Relaxed structures from a DFT study of CH3C(C)O adsorbed on Ir(111)

They can include metastable forms and reference structures, such as a clean host or a free molecule. Learned potentials proposed many of the starting structures, and made any amorphous part.

A slab (C3H3Ir96O), relaxed in rev-vdW-DF2 with the first 64 atoms held:
103
Lattice="10.9144 0 0 -5.4572 9.4522 0 0 0 30" pbc="T T F"
Ir 1.364 0.788 6
Ir 4.093 0.788 6
Ir 6.822 0.788 6
Ir 9.55 0.788 6
Ir 0 3.151 6
Ir 2.729 3.151 6
Ir 5.457 3.151 6
Ir 8.186 3.151 6
Ir -1.364 5.514 6
Ir 1.364 5.514 6
Ir 4.093 5.514 6
Ir 6.822 5.514 6
Ir -2.729 7.877 6
Ir 0 7.877 6
Ir 2.729 7.877 6
Ir 5.457 7.877 6
Ir 0 0 8.228
Ir 2.729 0 8.228
Ir 5.457 0 8.228
Ir 8.186 0 8.228
Ir -1.364 2.363 8.228
Ir 1.364 2.363 8.228
Ir 4.093 2.363 8.228
Ir 6.822 2.363 8.228
Ir -2.729 4.726 8.228
Ir 0 4.726 8.228
Ir 2.729 4.726 8.228
Ir 5.457 4.726 8.228
Ir -4.093 7.089 8.228
Ir -1.364 7.089 8.228
Ir 1.364 7.089 8.228
Ir 4.093 7.089 8.228
Ir 0 1.575 10.456
Ir 2.729 1.575 10.456
Ir 5.457 1.575 10.456
Ir 8.186 1.575 10.456
Ir -1.364 3.938 10.456
Ir 1.364 3.938 10.456
Ir 4.093 3.938 10.456
Ir 6.822 3.938 10.456
Ir -2.729 6.301 10.456
Ir 0 6.301 10.456
Ir 2.729 6.301 10.456
Ir 5.457 6.301 10.456
Ir -4.093 8.665 10.456
Ir -1.364 8.665 10.456
Ir 1.364 8.665 10.456
Ir 4.093 8.665 10.456
Ir 1.364 0.788 12.684
Ir 4.093 0.788 12.684
Ir 6.822 0.788 12.684
Ir 9.55 0.788 12.684
Ir 0 3.151 12.684
Ir 2.729 3.151 12.684
Ir 5.457 3.151 12.684
Ir 8.186 3.151 12.684
Ir -1.364 5.514 12.684
Ir 1.364 5.514 12.684
Ir 4.093 5.514 12.684
Ir 6.822 5.514 12.684
Ir -2.729 7.877 12.684
Ir 0 7.877 12.684
Ir 2.729 7.877 12.684
Ir 5.457 7.877 12.684
Ir -1.358 2.363 14.908
Ir 1.37 2.357 14.897
Ir 4.094 2.362 14.901
Ir 6.826 2.364 14.896
Ir -2.729 4.73 14.9
Ir 0.006 4.723 14.896
Ir 2.737 4.725 14.897
Ir 5.475 4.732 14.91
Ir -1.37 7.086 14.904
Ir 1.367 7.085 14.907
Ir 4.104 7.094 14.899
Ir 6.821 7.088 14.883
Ir -2.728 9.434 14.913
Ir 0 9.448 14.895
Ir 5.459 9.441 14.899
Ir 2.732 9.451 14.898
Ir 0.023 1.567 17.084
Ir 2.741 1.572 17.086
Ir 5.468 1.57 17.081
Ir 8.197 1.569 17.083
Ir -1.348 3.931 17.087
Ir 1.38 3.93 17.081
Ir 4.105 3.935 17.085
Ir 6.837 3.891 17.081
Ir 0.019 6.29 17.087
Ir 2.749 6.287 17.083
Ir -1.312 8.675 17.08
Ir 1.376 8.659 17.083
Ir 4.065 8.681 17.079
Ir -2.658 6.262 17.158
Ir 5.428 6.274 17.162
Ir -4.084 8.707 17.163
C -4.05 7.081 18.362
C -4.012 7.003 19.868
H -2.074 7.906 20.119
O 6.169 6.208 20.43
H -3.443 8.963 20.491
C -3.071 7.93 20.586
H -3.012 7.653 21.644

A slab (C3H3Ir96O), relaxed in rev-vdW-DF2 with the first 64 atoms held:
103
Lattice="10.9144 0 0 -5.4572 9.4522 0 0 0 30" pbc="T T F"
Ir 1.364 0.788 6
Ir 4.093 0.788 6
Ir 6.822 0.788 6
Ir 9.55 0.788 6
Ir 0 3.151 6
Ir 2.729 3.151 6
Ir 5.457 3.151 6
Ir 8.186 3.151 6
Ir -1.364 5.514 6
Ir 1.364 5.514 6
Ir 4.093 5.514 6
Ir 6.822 5.514 6
Ir -2.729 7.877 6
Ir 0 7.877 6
Ir 2.729 7.877 6
Ir 5.457 7.877 6
Ir 0 0 8.228
Ir 2.729 0 8.228
Ir 5.457 0 8.228
Ir 8.186 0 8.228
Ir -1.364 2.363 8.228
Ir 1.364 2.363 8.228
Ir 4.093 2.363 8.228
Ir 6.822 2.363 8.228
Ir -2.729 4.726 8.228
Ir 0 4.726 8.228
Ir 2.729 4.726 8.228
Ir 5.457 4.726 8.228
Ir -4.093 7.089 8.228
Ir -1.364 7.089 8.228
Ir 1.364 7.089 8.228
Ir 4.093 7.089 8.228
Ir 0 1.575 10.456
Ir 2.729 1.575 10.456
Ir 5.457 1.575 10.456
Ir 8.186 1.575 10.456
Ir -1.364 3.938 10.456
Ir 1.364 3.938 10.456
Ir 4.093 3.938 10.456
Ir 6.822 3.938 10.456
Ir -2.729 6.301 10.456
Ir 0 6.301 10.456
Ir 2.729 6.301 10.456
Ir 5.457 6.301 10.456
Ir -4.093 8.665 10.456
Ir -1.364 8.665 10.456
Ir 1.364 8.665 10.456
Ir 4.093 8.665 10.456
Ir 1.364 0.788 12.684
Ir 4.093 0.788 12.684
Ir 6.822 0.788 12.684
Ir 9.55 0.788 12.684
Ir 0 3.151 12.684
Ir 2.729 3.151 12.684
Ir 5.457 3.151 12.684
Ir 8.186 3.151 12.684
Ir -1.364 5.514 12.684
Ir 1.364 5.514 12.684
Ir 4.093 5.514 12.684
Ir 6.822 5.514 12.684
Ir -2.729 7.877 12.684
Ir 0 7.877 12.684
Ir 2.729 7.877 12.684
Ir 5.457 7.877 12.684
Ir 0.003 0 14.893
Ir 2.732 0.001 14.904
Ir -1.36 2.361 14.892
Ir 1.378 2.369 14.898
Ir 4.108 2.379 14.916
Ir 6.815 2.35 14.875
Ir -2.73 4.731 14.912
Ir 0.005 4.724 14.909
Ir 2.751 4.723 14.914
Ir 5.463 4.723 14.876
Ir 1.358 7.08 14.9
Ir 4.09 7.086 14.894
Ir 6.822 7.082 14.908
Ir -0.007 9.443 14.893
Ir 2.725 9.447 14.898
Ir -1.397 7.068 14.952
Ir 5.47 1.522 17.077
Ir 0.02 1.577 17.078
Ir 2.754 1.594 17.088
Ir 8.204 1.551 17.083
Ir 6.925 3.848 17.094
Ir -1.325 3.912 17.082
Ir 1.402 3.931 17.092
Ir 0.012 6.29 17.09
Ir 2.702 6.321 17.078
Ir 5.438 6.374 17.095
Ir -4.083 8.707 17.07
Ir -1.36 8.664 17.084
Ir 1.371 8.655 17.08
Ir 4.1 8.678 17.073
Ir 4.119 3.939 17.239
Ir -2.717 6.291 17.221
C 5.664 4.733 18.334
C 6.142 5.811 19.209
O -3.483 6.132 19.181
H 4.303 6.047 20.294
C 5.366 6.3 20.392
H 5.482 7.388 20.497
H 5.768 5.822 21.3

A slab (C3H3Ir96O), relaxed in rev-vdW-DF2 with the first 64 atoms held:
103
Lattice="10.9144 0 0 -5.4572 9.4522 0 0 0 30" pbc="T T F"
Ir 1.364 0.788 6
Ir 4.093 0.788 6
Ir 6.822 0.788 6
Ir 9.55 0.788 6
Ir 0 3.151 6
Ir 2.729 3.151 6
Ir 5.457 3.151 6
Ir 8.186 3.151 6
Ir -1.364 5.514 6
Ir 1.364 5.514 6
Ir 4.093 5.514 6
Ir 6.822 5.514 6
Ir -2.729 7.877 6
Ir 0 7.877 6
Ir 2.729 7.877 6
Ir 5.457 7.877 6
Ir 0 0 8.228
Ir 2.729 0 8.228
Ir 5.457 0 8.228
Ir 8.186 0 8.228
Ir -1.364 2.363 8.228
Ir 1.364 2.363 8.228
Ir 4.093 2.363 8.228
Ir 6.822 2.363 8.228
Ir -2.729 4.726 8.228
Ir 0 4.726 8.228
Ir 2.729 4.726 8.228
Ir 5.457 4.726 8.228
Ir -4.093 7.089 8.228
Ir -1.364 7.089 8.228
Ir 1.364 7.089 8.228
Ir 4.093 7.089 8.228
Ir 0 1.575 10.456
Ir 2.729 1.575 10.456
Ir 5.457 1.575 10.456
Ir 8.186 1.575 10.456
Ir -1.364 3.938 10.456
Ir 1.364 3.938 10.456
Ir 4.093 3.938 10.456
Ir 6.822 3.938 10.456
Ir -2.729 6.301 10.456
Ir 0 6.301 10.456
Ir 2.729 6.301 10.456
Ir 5.457 6.301 10.456
Ir -4.093 8.665 10.456
Ir -1.364 8.665 10.456
Ir 1.364 8.665 10.456
Ir 4.093 8.665 10.456
Ir 1.364 0.788 12.684
Ir 4.093 0.788 12.684
Ir 6.822 0.788 12.684
Ir 9.55 0.788 12.684
Ir 0 3.151 12.684
Ir 2.729 3.151 12.684
Ir 5.457 3.151 12.684
Ir 8.186 3.151 12.684
Ir -1.364 5.514 12.684
Ir 1.364 5.514 12.684
Ir 4.093 5.514 12.684
Ir 6.822 5.514 12.684
Ir -2.729 7.877 12.684
Ir 0 7.877 12.684
Ir 2.729 7.877 12.684
Ir 5.457 7.877 12.684
Ir 0.003 0.001 14.904
Ir 8.189 0 14.893
Ir -1.351 2.369 14.898
Ir 1.38 2.379 14.916
Ir 4.086 2.35 14.875
Ir 6.825 2.361 14.892
Ir -2.723 4.724 14.909
Ir 0.023 4.723 14.914
Ir 2.735 4.723 14.876
Ir 5.455 4.731 14.912
Ir -1.37 7.08 14.9
Ir 1.362 7.086 14.894
Ir 4.093 7.082 14.908
Ir -2.735 9.443 14.893
Ir -0.004 9.447 14.898
Ir 6.789 7.068 14.952
Ir 2.742 1.522 17.077
Ir 0.026 1.594 17.088
Ir 5.475 1.551 17.083
Ir 8.206 1.577 17.078
Ir 4.197 3.848 17.095
Ir -1.327 3.931 17.092
Ir 6.862 3.912 17.082
Ir -2.716 6.29 17.09
Ir -0.026 6.321 17.078
Ir 2.709 6.373 17.095
Ir -4.089 8.664 17.084
Ir -1.357 8.655 17.08
Ir 1.371 8.678 17.073
Ir 4.103 8.707 17.07
Ir 1.391 3.94 17.239
Ir 5.469 6.291 17.222
C 2.936 4.733 18.334
C 3.415 5.81 19.21
O 4.703 6.133 19.181
H 1.573 6.03 20.292
C 2.633 6.296 20.391
H 2.738 7.384 20.495
H 3.039 5.824 21.301

A slab (C3H3Ir96O), relaxed in rev-vdW-DF2 with the first 64 atoms held:
103
Lattice="10.9144 0 0 -5.4572 9.4522 0 0 0 30" pbc="T T F"
Ir 1.364 0.788 6
Ir 4.093 0.788 6
Ir 6.822 0.788 6
Ir 9.55 0.788 6
Ir 0 3.151 6
Ir 2.729 3.151 6
Ir 5.457 3.151 6
Ir 8.186 3.151 6
Ir -1.364 5.514 6
Ir 1.364 5.514 6
Ir 4.093 5.514 6
Ir 6.822 5.514 6
Ir -2.729 7.877 6
Ir 0 7.877 6
Ir 2.729 7.877 6
Ir 5.457 7.877 6
Ir 0 0 8.228
Ir 2.729 0 8.228
Ir 5.457 0 8.228
Ir 8.186 0 8.228
Ir -1.364 2.363 8.228
Ir 1.364 2.363 8.228
Ir 4.093 2.363 8.228
Ir 6.822 2.363 8.228
Ir -2.729 4.726 8.228
Ir 0 4.726 8.228
Ir 2.729 4.726 8.228
Ir 5.457 4.726 8.228
Ir -4.093 7.089 8.228
Ir -1.364 7.089 8.228
Ir 1.364 7.089 8.228
Ir 4.093 7.089 8.228
Ir 0 1.575 10.456
Ir 2.729 1.575 10.456
Ir 5.457 1.575 10.456
Ir 8.186 1.575 10.456
Ir -1.364 3.938 10.456
Ir 1.364 3.938 10.456
Ir 4.093 3.938 10.456
Ir 6.822 3.938 10.456
Ir -2.729 6.301 10.456
Ir 0 6.301 10.456
Ir 2.729 6.301 10.456
Ir 5.457 6.301 10.456
Ir -4.093 8.665 10.456
Ir -1.364 8.665 10.456
Ir 1.364 8.665 10.456
Ir 4.093 8.665 10.456
Ir 1.364 0.788 12.684
Ir 4.093 0.788 12.684
Ir 6.822 0.788 12.684
Ir 9.55 0.788 12.684
Ir 0 3.151 12.684
Ir 2.729 3.151 12.684
Ir 5.457 3.151 12.684
Ir 8.186 3.151 12.684
Ir -1.364 5.514 12.684
Ir 1.364 5.514 12.684
Ir 4.093 5.514 12.684
Ir 6.822 5.514 12.684
Ir -2.729 7.877 12.684
Ir 0 7.877 12.684
Ir 2.729 7.877 12.684
Ir 5.457 7.877 12.684
Ir 2.739 0.004 14.899
Ir 5.458 0.001 14.883
Ir 6.825 2.345 14.91
Ir 1.367 2.361 14.898
Ir 4.095 2.351 14.899
Ir 9.551 2.359 14.896
Ir -2.727 4.726 14.9
Ir 0.004 4.727 14.895
Ir 2.734 4.726 14.907
Ir 5.462 4.719 14.897
Ir -4.085 7.088 14.897
Ir -1.348 7.097 14.913
Ir 1.364 7.095 14.904
Ir 4.098 7.086 14.896
Ir -5.454 9.447 14.908
Ir 2.725 9.45 14.901
Ir 0.011 1.569 17.083
Ir 2.7 1.592 17.079
Ir 8.235 1.585 17.081
Ir -1.355 3.932 17.081
Ir 1.375 3.931 17.083
Ir 4.115 3.928 17.083
Ir 6.831 3.93 17.085
Ir -2.72 6.293 17.086
Ir 0.017 6.251 17.081
Ir 2.748 6.291 17.087
Ir 5.473 6.292 17.081
Ir -4.074 8.649 17.084
Ir 4.108 8.654 17.087
Ir 5.467 1.615 17.162
Ir -1.397 8.635 17.162
Ir 1.434 8.623 17.158
C 0.028 9.419 18.362
C 0.117 9.426 19.868
H 0.277 7.294 20.121
O 5.909 1.002 20.43
H -1.315 7.97 20.49
C -0.232 8.151 20.586
H 0.037 8.236 21.645

A slab (C3H3Ir96O), relaxed in rev-vdW-DF2 with the first 64 atoms held:
103
Lattice="10.9144 0 0 -5.4572 9.4522 0 0 0 30" pbc="T T F"
Ir 1.364 0.788 6
Ir 4.093 0.788 6
Ir 6.822 0.788 6
Ir 9.55 0.788 6
Ir 0 3.151 6
Ir 2.729 3.151 6
Ir 5.457 3.151 6
Ir 8.186 3.151 6
Ir -1.364 5.514 6
Ir 1.364 5.514 6
Ir 4.093 5.514 6
Ir 6.822 5.514 6
Ir -2.729 7.877 6
Ir 0 7.877 6
Ir 2.729 7.877 6
Ir 5.457 7.877 6
Ir 0 0 8.228
Ir 2.729 0 8.228
Ir 5.457 0 8.228
Ir 8.186 0 8.228
Ir -1.364 2.363 8.228
Ir 1.364 2.363 8.228
Ir 4.093 2.363 8.228
Ir 6.822 2.363 8.228
Ir -2.729 4.726 8.228
Ir 0 4.726 8.228
Ir 2.729 4.726 8.228
Ir 5.457 4.726 8.228
Ir -4.093 7.089 8.228
Ir -1.364 7.089 8.228
Ir 1.364 7.089 8.228
Ir 4.093 7.089 8.228
Ir 0 1.575 10.456
Ir 2.729 1.575 10.456
Ir 5.457 1.575 10.456
Ir 8.186 1.575 10.456
Ir -1.364 3.938 10.456
Ir 1.364 3.938 10.456
Ir 4.093 3.938 10.456
Ir 6.822 3.938 10.456
Ir -2.729 6.301 10.456
Ir 0 6.301 10.456
Ir 2.729 6.301 10.456
Ir 5.457 6.301 10.456
Ir -4.093 8.665 10.456
Ir -1.364 8.665 10.456
Ir 1.364 8.665 10.456
Ir 4.093 8.665 10.456
Ir 1.364 0.788 12.684
Ir 4.093 0.788 12.684
Ir 6.822 0.788 12.684
Ir 9.55 0.788 12.684
Ir 0 3.151 12.684
Ir 2.729 3.151 12.684
Ir 5.457 3.151 12.684
Ir 8.186 3.151 12.684
Ir -1.364 5.514 12.684
Ir 1.364 5.514 12.684
Ir 4.093 5.514 12.684
Ir 6.822 5.514 12.684
Ir -2.729 7.877 12.684
Ir 0 7.877 12.684
Ir 2.729 7.877 12.684
Ir 5.457 7.877 12.684
Ir 0.003 0.008 14.896
Ir 2.731 0.011 14.901
Ir 6.825 2.345 14.9
Ir 4.099 2.358 14.91
Ir 9.549 2.357 14.905
Ir -2.724 4.722 14.894
Ir 0.01 4.732 14.914
Ir 2.733 4.728 14.907
Ir 5.466 4.721 14.893
Ir -4.09 7.092 14.898
Ir -1.37 7.106 14.871
Ir 1.367 7.09 14.872
Ir 4.103 7.101 14.875
Ir 0.014 9.434 14.914
Ir 2.719 9.43 14.922
Ir 1.368 2.4 14.956
Ir 5.488 1.538 17.094
Ir 8.185 1.541 17.091
Ir 0.003 1.566 17.088
Ir 2.746 1.565 17.092
Ir -1.381 3.911 17.082
Ir 4.142 3.908 17.079
Ir 6.837 3.92 17.078
Ir -2.726 6.286 17.074
Ir -0.085 6.272 17.076
Ir 2.847 6.258 17.076
Ir 5.485 6.293 17.078
Ir -4.081 8.657 17.081
Ir -1.393 8.674 17.075
Ir 4.144 8.669 17.081
Ir 1.379 3.93 17.213
Ir 1.378 8.616 17.26
C 1.383 6.817 18.328
O 1.395 4.668 19.322
C 1.419 5.93 19.497
C 1.476 6.481 20.879
H 2.339 7.159 20.964
H 0.576 7.09 21.058
H 1.544 5.678 21.621
